Relaxed structures: In0.25Al0.1875Ga0.5625As/GaP0.6875Sb0.3125 on GaAs(001)

Each layer is strained to the substrate's lattice, and an alloy is one quasirandom cell.

A superlattice of the two layers (Al5As24Ga36In7P18Sb6), relaxed in r2SCAN:
96
Lattice="7.9917 0 0 0 7.9917 0 0 0 34.5082" pbc="T T T"
Ga 0.008 4.014 0.704
Ga 3.987 4.032 0.709
In 4.029 7.956 0.664
In 7.962 7.97 0.686
As 1.985 4.087 2.118
As 6.01 4.006 2.161
As 2.005 7.88 2.261
As 5.989 0.001 2.369
In 1.98 2.03 3.69
Al 6.014 2.054 3.683
Ga 1.979 5.941 3.7
Al 6.013 5.944 3.685
As 4 5.887 5.077
As 7.897 1.997 5.245
As 4.096 2.099 5.159
As 7.988 5.979 5.167
Ga 4.006 4.012 6.628
Ga 7.983 4.005 6.627
In 4.01 7.968 6.634
Ga 7.98 7.969 6.65
As 1.997 3.996 8.04
As 5.995 4.001 8.053
As 1.911 0 8.169
As 6.086 7.984 8.186
Ga 1.98 2.046 9.537
Al 6.011 2.041 9.527
Ga 1.979 5.946 9.531
Ga 6.01 5.947 9.516
As 4.004 2.08 10.935
As 4.013 5.92 10.91
As 7.972 5.897 10.95
As 7.982 2.101 10.972
Ga 4.025 4.016 12.432
Ga 7.962 4.014 12.478
In 4.017 7.981 12.49
In 7.971 7.982 12.493
As 2.008 4.088 13.815
As 5.982 3.999 13.962
As 1.999 7.894 14.087
As 5.993 0.014 14.177
In 2.009 2.089 15.453
Al 5.992 2.055 15.503
Ga 2.001 5.896 15.453
Al 5.991 5.952 15.483
As 0.018 5.926 16.899
As 3.978 5.927 16.903
As 4.072 2.06 17.006
As 7.925 2.064 16.998
Ga 0.111 7.968 18.262
Ga 3.881 7.967 18.265
Ga 4.004 4.021 18.465
Ga 7.985 4.022 18.469
P 2 7.985 19.68
P 2.003 4.011 19.779
P 5.989 4.027 19.826
Sb 5.99 7.96 19.756
Ga 1.998 1.972 21.051
Ga 2.009 6.027 21.088
Ga 5.991 2.111 21.204
Ga 5.983 5.881 21.277
P 0.044 1.995 22.44
P 3.948 1.996 22.45
P 0.052 6.001 22.473
P 3.943 5.998 22.533
Ga 0.132 3.99 23.73
Ga 0.015 0.01 23.808
Ga 3.84 3.957 23.784
Ga 3.982 0.044 23.857
P 1.972 0.027 25.183
P 6.025 0.054 25.178
P 1.959 3.956 25.183
Sb 6.009 3.978 25.224
Ga 1.987 5.972 26.426
Ga 1.886 2.005 26.57
Ga 5.992 6.177 26.593
Ga 6.147 1.854 26.733
P 0.074 1.979 28.128
Sb 3.96 1.972 28.13
Sb 0.052 6.01 28.125
Sb 3.934 6.003 28.129
Ga 0.174 0.135 29.607
Ga 0.01 3.863 29.615
Ga 4.001 3.977 29.747
Ga 3.782 7.991 29.746
P 6.025 3.944 31.006
P 1.976 3.962 31.017
Sb 6.007 0.025 31.064
P 1.945 0.03 31.177
Ga 6.025 5.818 32.434
Ga 1.957 5.928 32.401
Ga 1.994 2.062 32.465
Ga 5.991 2.152 32.538
P 3.999 5.863 33.708
P 0.012 2.118 33.814
P 3.979 2.124 33.816
P 7.983 5.867 33.763
